Relaxed structures: Fm-3m ZrB12(110) on Fm-3m VN(100)

2 cells of ZrB12(110) on 9 of VN(100), with [1-12] along [011]; the film is strained by +1.9% and −3.9% in the plane and +0.6% along its normal. The learned potential PET-MAD placed the film on the substrate, for up to three pairs of terminations. DFT then relaxed up to 6 Å on each side of the interface, with the rest of the substrate held and the rest of the film rigid, and the same atoms of each slab alone.

The interface (96 B, 54 N, 54 V and 8 Zr atoms), relaxed in r2SCAN+rVV10:
212
Lattice="-8.6962 0 0 -2.8987 -8.6962 0 0 0 34.56" pbc="T T F"
N -11.59 -8.693 6.509
N -8.692 -8.693 6.509
N -5.793 -8.693 6.509
N -8.692 -5.794 6.509
N -5.793 -5.794 6.509
N -2.894 -5.794 6.509
N -8.692 -2.896 6.509
N -5.793 -2.896 6.509
N -2.894 -2.896 6.509
V -10.145 -7.246 6.757
V -7.246 -7.246 6.757
V -4.348 -7.246 6.757
V -7.246 -4.347 6.757
V -4.348 -4.347 6.757
V -1.449 -4.347 6.757
V -7.246 -1.448 6.757
V -4.348 -1.448 6.757
V -1.449 -1.448 6.757
V -8.694 -5.801 8.559
V -5.795 -5.801 8.559
V -2.897 -5.801 8.559
V -8.694 -2.903 8.559
V -5.795 -2.903 8.559
V -2.897 -2.903 8.559
V -8.694 -0.004 8.559
V -5.795 -0.004 8.559
V -2.897 -0.004 8.559
N -10.142 -7.249 8.67
N -7.243 -7.249 8.67
N -4.344 -7.249 8.67
N -10.142 -4.351 8.67
N -7.243 -4.351 8.67
N -4.344 -4.351 8.67
N -7.243 -1.452 8.67
N -4.344 -1.452 8.67
N -1.445 -1.452 8.67
V -10.146 -7.247 10.705
V -7.247 -7.247 10.705
V -4.348 -7.247 10.705
N -8.696 -5.798 10.705
N -5.798 -5.798 10.705
N -2.899 -5.798 10.705
V -7.247 -4.348 10.705
V -4.348 -4.348 10.705
V -1.449 -4.348 10.705
N -8.696 -2.899 10.705
N -5.798 -2.899 10.705
N -2.899 -2.899 10.705
V -7.247 -1.449 10.705
V -4.348 -1.449 10.705
V -1.449 -1.449 10.705
N -5.798 0 10.705
N -2.899 0 10.705
N 0 0 10.705
V -5.99 -8.661 12.72
V -2.883 -8.473 12.669
N -4.454 -7.214 12.707
V -8.661 -5.952 12.655
V -2.875 -5.958 12.697
V -5.809 -5.567 12.707
N -10.135 -4.462 12.724
N -4.228 -4.356 12.742
N -7.383 -4.333 12.734
V -5.819 -3.098 12.726
V -8.91 -2.875 12.719
V -2.697 -2.896 12.702
N -4.339 -1.55 12.719
N -7.248 -1.463 12.688
N -1.45 -1.294 12.654
V -5.637 -0.015 12.686
N -10.053 -7.286 12.778
N -7.195 -7.179 12.797
V -1.397 -1.51 14.61
N -11.567 -8.684 14.706
V -4.316 -7.166 14.739
N -8.715 -2.934 14.749
N -5.722 -2.9 14.707
N -2.898 -2.925 14.717
V -7.245 -1.511 14.73
N -8.729 -8.684 14.759
N -5.727 -8.682 14.775
N -8.639 -5.829 14.832
N -5.859 -5.809 14.809
N -2.882 -5.807 14.811
V -10.148 -4.443 14.799
V -4.372 -4.418 14.834
V -7.242 -4.304 14.752
V -4.319 -1.314 14.759
V -10.112 -7.199 14.933
V -7.241 -7.343 14.988
V -5.848 -2.769 16.599
N -1.409 -1.432 16.608
V -3.076 -8.658 16.7
V -2.696 -2.846 16.674
V -5.801 -0.329 16.743
N -4.321 -7.249 16.787
V -5.563 -5.874 16.796
V -8.894 -5.714 16.837
N -4.369 -4.282 16.846
N -1.486 -4.326 16.808
V -8.654 -2.738 16.845
N -4.294 -1.567 16.783
N -7.317 -1.427 16.779
N -10.104 -7.338 16.888
V -2.873 -5.806 16.92
N -7.31 -4.329 16.915
V -2.912 -0.215 16.919
N -7.162 -7.297 16.983
B -6.481 -7.305 18.327
B -7.932 -4.243 18.31
Zr -4.293 -3.778 18.934
B -8.934 -2.856 18.88
Zr -10.079 -7.754 18.985
B -2.517 -0.06 18.952
B -2.966 -1.665 19.166
B -8.686 -1.229 19.283
B -5.856 -1.155 19.3
B -3.779 -8.507 19.382
B -5.872 -5.811 19.403
B -8.628 -5.726 19.362
B -2.884 -5.702 19.394
B -1.821 -2.912 19.486
B -6.738 -4.234 19.573
B -7.536 -7.098 19.659
B -4.422 -1.575 20.133
B -7.288 -1.301 20.244
B -1.626 -1.175 20.191
B -3.325 -7.141 20.335
B -4.401 -5.781 20.34
B -10.056 -5.712 20.32
B -6.187 -2.726 20.263
B -8.031 -8.599 20.427
B -2.355 -4.283 20.37
B -7.25 -5.622 20.489
B -9.647 -8.592 21.265
B -10.537 -7.159 21.289
B -3.883 -4.279 21.273
B -4.771 -2.853 21.274
Zr -8.66 -3.661 21.395
Zr -5.791 -7.704 21.475
B -1.507 -1.284 21.937
B -7.299 -1.395 22.041
B -4.315 -1.279 22.002
B -10.104 -5.68 22.125
B -7.248 -5.668 22.143
B -6.258 -2.803 22.137
B -8.193 -8.563 22.189
B -3.351 -7.156 22.15
B -4.362 -5.701 22.151
B -2.39 -4.211 22.166
B -3.848 -8.574 22.934
B -1.909 -2.754 22.92
B -8.716 -1.399 22.897
B -2.952 -1.301 22.931
B -7.737 -7.143 22.998
B -8.737 -5.685 23.007
B -5.756 -5.677 23.01
B -6.729 -4.196 22.978
B -5.799 -1.334 23.026
B -2.877 -5.683 23.061
B -5.338 -8.571 23.867
Zr -10.136 -7.871 23.863
B -6.233 -7.165 23.866
B -8.236 -4.223 23.867
Zr -4.338 -3.523 23.863
B -9.131 -2.817 23.866
B -3.795 -8.556 24.724
B -2.881 -5.674 24.733
B -6.694 -4.208 24.724
B -5.78 -1.325 24.733
B -7.731 -7.137 24.764
B -8.764 -5.7 24.751
B -5.768 -5.709 24.757
B -1.933 -2.789 24.764
B -8.667 -1.361 24.757
B -2.967 -1.352 24.751
B -8.172 -8.57 25.59
B -3.305 -7.173 25.602
B -4.359 -5.739 25.63
B -7.29 -5.602 25.619
B -2.375 -4.222 25.59
B -6.203 -2.825 25.602
B -7.257 -1.391 25.63
B -1.492 -1.254 25.619
B -10.113 -5.688 25.734
B -4.316 -1.34 25.734
Zr -5.717 -7.827 26.241
Zr -8.616 -3.479 26.241
B -10.514 -7.267 26.538
B -4.717 -2.919 26.538
B -9.6 -8.692 26.708
B -3.803 -4.344 26.708
B -7.908 -8.583 27.321
B -7.534 -5.492 27.317
B -2.11 -4.235 27.321
B -1.737 -1.144 27.317
B -4.559 -5.837 27.394
B -7.458 -1.489 27.394
B -3.231 -7.091 27.549
B -6.129 -2.743 27.549
B -10.318 -5.981 27.692
B -4.521 -1.633 27.692
B -3.629 -8.665 27.938
B -6.528 -4.317 27.938
B -3.145 -5.381 28.04
B -6.044 -1.033 28.04
B -7.356 -7.071 28.079
B -8.807 -6.356 28.123
B -6.095 -5.981 28.072
B -1.558 -2.723 28.079
B -3.009 -2.008 28.123
B -8.994 -1.633 28.072

The strained slab of Fm-3m ZrB12(110) alone (96 B and 8 Zr atoms), relaxed in r2SCAN+rVV10:
104
Lattice="-8.6962 0 0 -2.8987 -8.6962 0 0 0 22.4" pbc="T T F"
B -5.654 -8.404 6.593
Zr -10.253 -7.66 6.64
B -8.552 -4.055 6.593
Zr -4.455 -3.312 6.64
B -6.204 -6.892 6.694
B -9.103 -2.544 6.694
B -8.627 -5.615 7.015
B -5.707 -5.358 6.981
B -2.829 -1.267 7.016
B -8.605 -1.009 6.981
B -7.886 -7.119 7.082
B -2.783 -5.781 7.09
B -2.088 -2.771 7.082
B -5.682 -1.433 7.09
B -3.971 -8.526 7.268
B -6.869 -4.178 7.268
B -8.372 -8.599 7.916
B -4.223 -5.399 7.918
B -2.574 -4.251 7.916
B -7.121 -1.051 7.918
B -7.058 -5.827 7.988
B -10.036 -5.534 8.022
B -1.26 -1.478 7.988
B -4.239 -1.186 8.022
B -3.495 -7.054 8.101
B -6.394 -2.706 8.101
B -10.607 -7.011 8.923
B -4.81 -2.662 8.923
B -9.706 -8.432 8.992
B -3.909 -4.084 8.992
Zr -5.724 -7.852 9.197
Zr -8.624 -3.504 9.197
B -7.168 -5.693 9.706
B -1.371 -1.345 9.706
B -8.19 -8.498 9.838
B -10.06 -5.573 9.795
B -4.327 -5.617 9.796
B -2.393 -4.15 9.838
B -7.225 -1.269 9.795
B -4.263 -1.225 9.795
B -3.367 -7.092 9.871
B -6.265 -2.744 9.87
B -3.808 -8.547 10.647
B -6.706 -4.199 10.647
B -7.687 -7.108 10.668
B -5.714 -5.671 10.671
B -8.661 -5.625 10.657
B -2.834 -5.642 10.749
B -1.89 -2.76 10.668
B -8.612 -1.323 10.671
B -5.733 -1.294 10.749
B -2.863 -1.277 10.657
B -5.284 -8.542 11.574
Zr -10.082 -7.842 11.57
B -6.178 -7.136 11.573
B -8.182 -4.194 11.574
Zr -4.284 -3.494 11.57
B -9.077 -2.788 11.573
B -3.741 -8.527 12.431
B -2.827 -5.644 12.44
B -6.64 -4.179 12.431
B -5.726 -1.296 12.44
B -7.677 -7.108 12.471
B -8.71 -5.671 12.458
B -5.714 -5.68 12.464
B -1.879 -2.76 12.471
B -8.613 -1.332 12.464
B -2.913 -1.323 12.458
B -8.118 -8.541 13.297
B -3.251 -7.144 13.309
B -4.305 -5.71 13.337
B -7.235 -5.573 13.326
B -2.321 -4.192 13.297
B -6.149 -2.796 13.309
B -7.203 -1.362 13.337
B -1.438 -1.225 13.326
B -10.059 -5.659 13.441
B -4.262 -1.311 13.441
Zr -5.663 -7.798 13.948
Zr -8.562 -3.45 13.948
B -10.46 -7.237 14.245
B -4.663 -2.889 14.245
B -9.546 -8.663 14.415
B -3.749 -4.315 14.415
B -7.854 -8.554 15.028
B -7.48 -5.463 15.024
B -2.056 -4.206 15.028
B -1.683 -1.115 15.024
B -4.505 -5.808 15.101
B -7.404 -1.46 15.101
B -3.177 -7.062 15.256
B -6.075 -2.714 15.256
B -10.264 -5.952 15.399
B -4.467 -1.604 15.399
B -3.575 -8.636 15.645
B -6.474 -4.288 15.645
B -3.091 -5.352 15.747
B -5.99 -1.004 15.747
B -7.302 -7.042 15.786
B -8.753 -6.327 15.83
B -6.041 -5.952 15.779
B -1.504 -2.693 15.786
B -2.955 -1.979 15.83
B -8.94 -1.603 15.779

The interface (96 B, 54 N, 54 V and 8 Zr atoms), relaxed in r2SCAN+rVV10:
212
Lattice="-8.6962 0 0 -2.8987 -8.6962 0 0 0 35.84" pbc="T T F"
N -11.59 -8.693 7.109
N -8.692 -8.693 7.109
N -5.793 -8.693 7.109
N -8.692 -5.794 7.109
N -5.793 -5.794 7.109
N -2.894 -5.794 7.109
N -8.692 -2.896 7.109
N -5.793 -2.896 7.109
N -2.894 -2.896 7.109
V -10.145 -7.246 7.357
V -7.246 -7.246 7.357
V -4.348 -7.246 7.357
V -7.246 -4.347 7.357
V -4.348 -4.347 7.357
V -1.449 -4.347 7.357
V -7.246 -1.448 7.357
V -4.348 -1.448 7.357
V -1.449 -1.448 7.357
V -8.694 -5.801 9.159
V -5.795 -5.801 9.159
V -2.897 -5.801 9.159
V -8.694 -2.903 9.159
V -5.795 -2.903 9.159
V -2.897 -2.903 9.159
V -8.694 -0.004 9.159
V -5.795 -0.004 9.159
V -2.897 -0.004 9.159
N -10.142 -7.249 9.27
N -7.243 -7.249 9.27
N -4.344 -7.249 9.27
N -10.142 -4.351 9.27
N -7.243 -4.351 9.27
N -4.344 -4.351 9.27
N -7.243 -1.452 9.27
N -4.344 -1.452 9.27
N -1.445 -1.452 9.27
V -10.146 -7.247 11.305
V -7.247 -7.247 11.305
V -4.348 -7.247 11.305
N -8.696 -5.798 11.305
N -5.798 -5.798 11.305
N -2.899 -5.798 11.305
V -7.247 -4.348 11.305
V -4.348 -4.348 11.305
V -1.449 -4.348 11.305
N -8.696 -2.899 11.305
N -5.798 -2.899 11.305
N -2.899 -2.899 11.305
V -7.247 -1.449 11.305
V -4.348 -1.449 11.305
V -1.449 -1.449 11.305
N -5.798 0 11.305
N -2.899 0 11.305
N 0 0 11.305
V -8.83 -8.67 13.279
N -4.355 -7.382 13.288
N -7.247 -7.245 13.286
N -10.151 -7.138 13.287
V -5.607 -5.819 13.343
V -3.113 -5.792 13.33
V -8.671 -5.623 13.317
N -7.139 -4.373 13.327
N -1.568 -4.359 13.272
N -4.365 -4.231 13.293
V -8.694 -3.1 13.326
V -5.897 -2.781 13.288
V -2.931 -2.687 13.267
V -2.915 -0.214 13.266
V -8.525 -0.028 13.32
N -7.309 -1.502 13.4
N -1.364 -1.48 13.377
N -4.457 -1.429 13.402
V -10.164 -7.352 15.318
V -7.31 -7.316 15.319
V -4.346 -7.141 15.284
V -4.361 -4.459 15.262
V -10.066 -4.331 15.279
N -2.938 -2.903 15.33
N -5.803 -0.033 15.34
N -2.863 -0.016 15.325
N -8.688 -5.822 15.382
N -5.861 -5.811 15.405
N -2.876 -5.79 15.355
V -7.295 -4.323 15.37
N -8.645 -2.85 15.383
N -5.807 -2.86 15.442
V -1.441 -1.512 15.449
N -0.053 -0.014 15.358
V -7.218 -1.368 15.64
V -4.333 -1.4 15.61
N -10.114 -4.342 17.241
V -3.001 -0.091 17.242
V -2.912 -8.517 17.291
N -10.118 -7.228 17.261
N -4.407 -7.239 17.267
N -4.344 -4.342 17.273
V -2.807 -2.862 17.251
V -8.916 -2.801 17.32
V -8.678 -8.615 17.409
N -7.219 -7.297 17.352
N -7.293 -4.299 17.401
V -5.78 -3.164 17.439
V -5.78 -5.865 17.542
V -8.593 -5.757 17.556
V -2.872 -5.772 17.73
N -4.382 -1.518 17.739
N -7.331 -1.349 17.704
N -1.536 -1.35 17.872
B -7.33 -1.776 19.154
B -4.613 -1.634 19.299
B -1.643 -1.267 19.396
B -10.296 -5.887 19.468
B -7.13 -5.914 19.499
B -4.054 -5.661 19.516
B -8.476 -8.65 19.617
B -3.006 -7.112 19.554
B -2.645 -4.513 19.587
B -6.012 -2.853 19.612
B -8.723 -5.723 20.068
B -5.605 -5.749 20.136
B -8.732 -1.688 20.103
B -2.031 -2.965 20.217
B -3.136 -1.571 20.198
B -0.698 -0.013 20.241
B -6.575 -4.311 20.34
B -6.018 -1.34 20.348
B -7.949 -7.252 20.419
B -2.812 -5.841 20.643
B -2.427 -0.042 20.694
B -6.238 -7.269 20.775
B -8.194 -4.391 21.065
B -9.165 -3.025 21.066
Zr -10.145 -8.017 21.413
Zr -4.349 -3.709 21.353
B -8.683 -5.986 21.853
B -8.728 -1.488 21.946
B -2.923 -1.458 21.943
B -5.837 -5.948 22.012
B -5.846 -1.415 22.04
B -1.082 -0.022 22.012
B -7.463 -7.252 22.122
B -6.758 -4.344 22.098
B -1.866 -2.953 22.076
B -2.905 -5.839 22.225
B -8.081 -8.69 22.941
B -10.025 -5.869 22.912
B -4.447 -5.877 22.946
B -6.305 -2.916 22.923
B -7.34 -1.476 22.903
B -4.306 -1.512 22.882
B -1.502 -1.445 22.935
B -3.485 -7.34 22.95
B -7.304 -5.734 22.952
B -2.29 -4.37 22.971
B -10.609 -7.294 23.776
B -3.885 -4.388 23.753
B -4.784 -2.948 23.796
B -6.778 -0.012 23.753
Zr -8.705 -3.535 23.926
Zr -5.789 -7.958 24.004
B -3.415 -7.286 24.711
B -10.107 -5.814 24.708
B -7.267 -5.803 24.667
B -4.35 -5.796 24.72
B -2.427 -4.373 24.73
B -6.314 -2.938 24.711
B -4.309 -1.466 24.708
B -1.47 -1.455 24.667
B -7.249 -1.448 24.72
B -5.326 -0.025 24.73
B -7.782 -7.276 25.522
B -5.771 -5.756 25.548
B -1.985 -2.928 25.522
B -8.67 -1.407 25.548
B -3.892 -8.673 25.571
B -8.743 -5.807 25.634
B -6.791 -4.325 25.571
B -2.945 -1.459 25.634
B -2.851 -5.888 25.661
B -5.75 -1.54 25.661
Zr -10.178 -8.044 26.224
Zr -4.38 -3.696 26.224
B -5.412 -8.6 26.394
B -8.311 -4.252 26.394
B -6.322 -7.166 26.462
B -9.221 -2.818 26.462
B -7.925 -7.241 27.279
B -5.704 -5.645 27.29
B -2.128 -2.893 27.279
B -8.602 -1.297 27.29
B -2.706 -6.044 27.384
B -5.605 -1.696 27.384
B -8.624 -5.558 27.48
B -6.967 -4.371 27.464
B -2.827 -1.21 27.48
B -1.17 -0.023 27.464
B -7.125 -5.976 28.15
B -4.271 -5.664 28.247
B -2.556 -4.375 28.171
B -1.328 -1.628 28.15
B -7.169 -1.316 28.247
B -5.454 -0.026 28.171
B -3.606 -7.244 28.308
B -6.504 -2.896 28.308
B -10.07 -5.532 28.407
B -4.273 -1.184 28.407
Zr -5.939 -7.814 28.731
Zr -8.837 -3.466 28.731
B -9.892 -8.464 28.828
B -10.677 -7.061 28.759
B -4.095 -4.115 28.828
B -4.879 -2.712 28.759

The strained slab of Fm-3m ZrB12(110) alone (96 B and 8 Zr atoms), relaxed in r2SCAN+rVV10:
104
Lattice="-8.6962 0 0 -2.8987 -8.6962 0 0 0 23.04" pbc="T T F"
B -3.966 -5.697 6.808
B -2.683 -4.526 6.789
B -7.502 -2.549 6.769
B -6.322 -1.416 6.794
B -9.992 -5.221 6.932
B -7.015 -6.147 7.026
B -3.353 -7.254 7.138
B -6.013 -2.961 7.078
B -1.804 -1.365 7.09
B -8.949 -2.005 7.402
B -5.528 -5.782 7.461
B -8.502 -5.531 7.509
B -6.92 -4.362 7.583
B -1.919 -3.042 7.613
B -4.879 -1.807 7.696
B -5.601 -0.258 7.695
B -0.733 -0.183 7.691
B -7.975 -7.274 7.929
B -2.618 -5.942 7.867
B -3.184 -1.736 7.902
B -6.243 -7.291 8.189
B -2.45 -0.11 8.173
Zr -4.226 -4.019 8.674
Zr -10.248 -7.913 8.841
B -8.194 -4.391 8.848
B -9.227 -3.013 8.805
B -8.627 -1.351 9.165
B -8.65 -6.051 9.285
B -5.61 -1.189 9.31
B -6.586 -4.268 9.402
B -2.106 -2.951 9.439
B -5.804 -5.966 9.46
B -2.837 -5.921 9.534
B -1.16 -0.11 9.494
B -7.338 -7.16 9.608
B -2.751 -1.243 9.585
B -7.19 -1.387 10.142
B -6.155 -2.814 10.2
B -10.005 -5.857 10.326
B -4.375 -5.89 10.349
B -7.305 -5.575 10.296
B -2.349 -4.413 10.341
B -1.263 -1.674 10.276
B -8.009 -8.572 10.389
B -3.467 -7.374 10.374
B -4.201 -1.359 10.379
B -9.63 -8.671 11.145
B -10.578 -7.285 11.201
B -3.871 -4.366 11.185
B -4.729 -2.901 11.173
Zr -8.656 -3.591 11.419
Zr -5.732 -7.919 11.476
B -3.358 -7.271 12.111
B -10.05 -5.799 12.108
B -7.211 -5.788 12.067
B -4.294 -5.781 12.12
B -2.371 -4.358 12.129
B -6.257 -2.923 12.111
B -4.253 -1.451 12.108
B -7.193 -1.432 12.12
B -1.413 -1.44 12.067
B -5.269 -0.01 12.129
B -7.726 -7.261 12.922
B -5.715 -5.74 12.948
B -1.928 -2.912 12.922
B -8.613 -1.392 12.948
B -3.836 -8.658 12.971
B -8.686 -5.792 13.034
B -6.734 -4.309 12.971
B -2.889 -1.444 13.034
B -2.794 -5.873 13.061
B -5.693 -1.525 13.061
Zr -10.121 -8.029 13.623
Zr -4.324 -3.68 13.623
B -5.356 -8.585 13.794
B -8.254 -4.237 13.794
B -6.266 -7.151 13.862
B -9.164 -2.803 13.862
B -7.869 -7.226 14.679
B -5.647 -5.63 14.69
B -2.071 -2.878 14.679
B -8.546 -1.282 14.69
B -2.65 -6.029 14.784
B -5.548 -1.681 14.784
B -8.568 -5.543 14.88
B -6.911 -4.356 14.864
B -2.77 -1.195 14.88
B -1.113 -0.008 14.864
B -7.069 -5.961 15.55
B -1.271 -1.613 15.55
B -4.214 -5.649 15.647
B -2.499 -4.359 15.571
B -7.113 -1.301 15.647
B -5.398 -0.011 15.571
B -3.549 -7.229 15.708
B -6.448 -2.881 15.708
B -10.014 -5.517 15.807
B -4.216 -1.169 15.807
Zr -5.882 -7.799 16.131
Zr -8.781 -3.451 16.131
B -9.836 -8.448 16.228
B -10.62 -7.045 16.159
B -4.038 -4.1 16.228
B -4.823 -2.697 16.159

The interface (96 B, 54 N, 54 V and 8 Zr atoms), relaxed in r2SCAN+rVV10:
212
Lattice="-8.6962 0 0 -2.8987 -8.6962 0 0 0 35.84" pbc="T T F"
N -11.59 -8.693 6.869
N -8.692 -8.693 6.869
N -5.793 -8.693 6.869
N -8.692 -5.794 6.869
N -5.793 -5.794 6.869
N -2.894 -5.794 6.869
N -8.692 -2.896 6.869
N -5.793 -2.896 6.869
N -2.894 -2.896 6.869
V -10.145 -7.246 7.118
V -7.246 -7.246 7.118
V -4.348 -7.246 7.118
V -7.246 -4.347 7.118
V -4.348 -4.347 7.118
V -1.449 -4.347 7.118
V -7.246 -1.448 7.118
V -4.348 -1.448 7.118
V -1.449 -1.448 7.118
V -8.694 -5.801 8.919
V -5.795 -5.801 8.919
V -2.897 -5.801 8.919
V -8.694 -2.903 8.919
V -5.795 -2.903 8.919
V -2.897 -2.903 8.919
V -8.694 -0.004 8.919
V -5.795 -0.004 8.919
V -2.897 -0.004 8.919
N -10.142 -7.249 9.03
N -7.243 -7.249 9.03
N -4.344 -7.249 9.03
N -10.142 -4.351 9.03
N -7.243 -4.351 9.03
N -4.344 -4.351 9.03
N -7.243 -1.452 9.03
N -4.344 -1.452 9.03
N -1.445 -1.452 9.03
V -10.146 -7.247 11.065
V -7.247 -7.247 11.065
V -4.348 -7.247 11.065
N -8.696 -5.798 11.065
N -5.798 -5.798 11.065
N -2.899 -5.798 11.065
V -7.247 -4.348 11.065
V -4.348 -4.348 11.065
V -1.449 -4.348 11.065
N -8.696 -2.899 11.065
N -5.798 -2.899 11.065
N -2.899 -2.899 11.065
V -7.247 -1.449 11.065
V -4.348 -1.449 11.065
V -1.449 -1.449 11.065
N -5.798 0 11.065
N -2.899 0 11.065
N 0 0 11.065
N -4.452 -7.265 13.01
N -10.059 -7.212 13.046
V -5.844 -5.726 13.025
N -10.155 -4.393 13.043
V -2.867 -8.528 13.1
N -7.229 -7.272 13.099
V -2.942 -5.908 13.126
V -8.549 -5.77 13.087
N -4.327 -4.365 13.146
V -5.858 -3.055 13.051
V -8.833 -2.828 13.062
N -4.403 -1.566 13.079
N -7.269 -1.429 13.06
N -1.444 -1.365 13.093
V -5.76 -0.046 13.123
N -7.297 -4.314 13.182
V -2.825 -2.899 13.212
V -3.014 -0.133 13.181
V -4.162 -7.238 14.974
V -1.425 -4.196 15.043
V -10.115 -7.304 15.087
N -2.885 -5.737 15.137
N -8.645 -2.908 15.122
V -7.282 -1.418 15.111
V -4.423 -1.338 15.088
N -0.017 -0.023 15.1
N -8.692 -8.671 15.152
N -5.792 -8.689 15.16
V -7.199 -7.147 15.188
N -8.697 -5.772 15.165
N -5.768 -5.801 15.188
N -5.818 -2.873 15.164
N -3.025 -2.913 15.206
V -1.502 -1.565 15.174
V -7.202 -4.349 15.422
V -4.457 -4.381 15.467
N -4.291 -7.284 16.903
N -10.179 -7.33 17.039
N -7.334 -7.304 17.149
N -10.128 -4.403 17.051
V -2.607 -2.976 17.127
N -1.46 -1.394 17.116
V -5.783 -8.507 17.175
V -2.962 -5.908 17.151
V -8.652 -2.916 17.211
V -6.14 -2.91 17.222
N -7.331 -1.375 17.176
N -4.46 -1.359 17.215
V -5.828 -5.97 17.25
V -8.777 -5.871 17.494
N -7.3 -4.48 17.512
N -4.289 -4.359 17.53
V -2.979 -8.639 17.629
V -8.831 -8.652 17.752
B -4.331 -1.78 18.615
B -4.238 -3.604 18.833
B -5.154 -7.163 19.137
B -8.828 -7.102 19.16
B -9.486 -2.693 19.248
B -3.401 -6.928 19.259
B -5.702 -2.768 19.321
B -10.946 -8.321 19.444
B -9.546 -5.647 19.414
B -2.643 -2.69 19.354
B -5.382 -1.12 19.822
B -9.294 -8.465 19.935
B -2.57 -5.528 19.9
Zr -7.553 -4.379 19.911
B -3.328 -4.032 20.238
Zr -1.541 -0.465 20.366
B -5.07 -3.991 20.61
B -5.79 -7.113 20.753
B -8.745 -6.755 20.818
B -8.849 -2.565 20.872
B -2.936 -6.941 20.998
B -9.878 -5.449 21.044
B -5.834 -2.429 20.969
B -2.921 -2.44 20.997
B -4.148 -1.156 21.041
B -10.66 -8.433 21.096
B -5.617 -5.526 21.495
B -7.254 -6.714 21.609
B -6.519 -8.404 21.802
B -4.376 -6.847 21.849
B -9.357 -4.002 21.838
B -4.372 -2.761 21.831
B -7.305 -2.558 21.762
B -10.133 -6.973 21.913
B -1.563 -2.492 21.918
B -8.312 -1.135 21.869
B -4.933 -8.349 22.663
B -6.892 -5.41 22.684
B -7.802 -4.014 22.663
B -1.103 -1.054 22.775
Zr -2.908 -4.832 22.87
Zr -5.911 -0.481 22.927
B -5.362 -5.469 23.519
B -4.39 -2.65 23.535
B -6.426 -8.392 23.586
B -10.182 -6.962 23.574
B -7.364 -6.908 23.552
B -4.394 -6.925 23.589
B -9.277 -4.044 23.614
B -7.294 -2.579 23.568
B -1.553 -2.545 23.653
B -8.304 -1.124 23.652
B -10.692 -8.421 24.434
B -9.736 -5.484 24.426
B -4.894 -4.073 24.434
B -3.938 -1.135 24.426
B -5.869 -6.953 24.498
B -2.99 -6.954 24.459
B -8.727 -6.92 24.533
B -8.768 -2.605 24.498
B -5.889 -2.606 24.459
B -2.929 -2.572 24.533
Zr -7.315 -4.683 25.162
Zr -1.517 -0.335 25.162
B -9.219 -8.425 25.366
B -2.504 -5.495 25.361
B -3.421 -4.077 25.366
B -5.403 -1.146 25.361
B -10.781 -8.432 26.227
B -5.909 -6.967 26.156
B -3.038 -6.937 26.235
B -9.624 -5.518 26.204
B -4.984 -4.084 26.227
B -8.808 -2.618 26.156
B -5.937 -2.589 26.235
B -3.826 -1.17 26.204
B -8.687 -7.024 26.362
B -2.889 -2.676 26.362
B -6.211 -8.455 27.058
B -5.54 -5.506 27.067
B -9.11 -4.107 27.058
B -8.439 -1.158 27.067
B -10.207 -6.961 27.172
B -4.464 -6.936 27.163
B -7.363 -2.588 27.163
B -4.41 -2.613 27.172
B -7.264 -7.051 27.291
B -1.467 -2.703 27.291
Zr -3.007 -4.851 27.639
Zr -5.906 -0.503 27.639
B -4.902 -8.345 28.351
B -6.793 -5.432 28.417
B -7.8 -3.997 28.351
B -0.996 -1.084 28.417
B -11.002 -6.961 28.578
B -5.205 -2.612 28.578
B -6.721 -8.332 28.667
B -5.153 -5.994 28.735
B -9.62 -3.984 28.667
B -8.052 -1.646 28.735
B -3.878 -6.942 28.936
B -6.777 -2.594 28.936
B -6.943 -6.852 29.075
B -1.145 -2.504 29.075
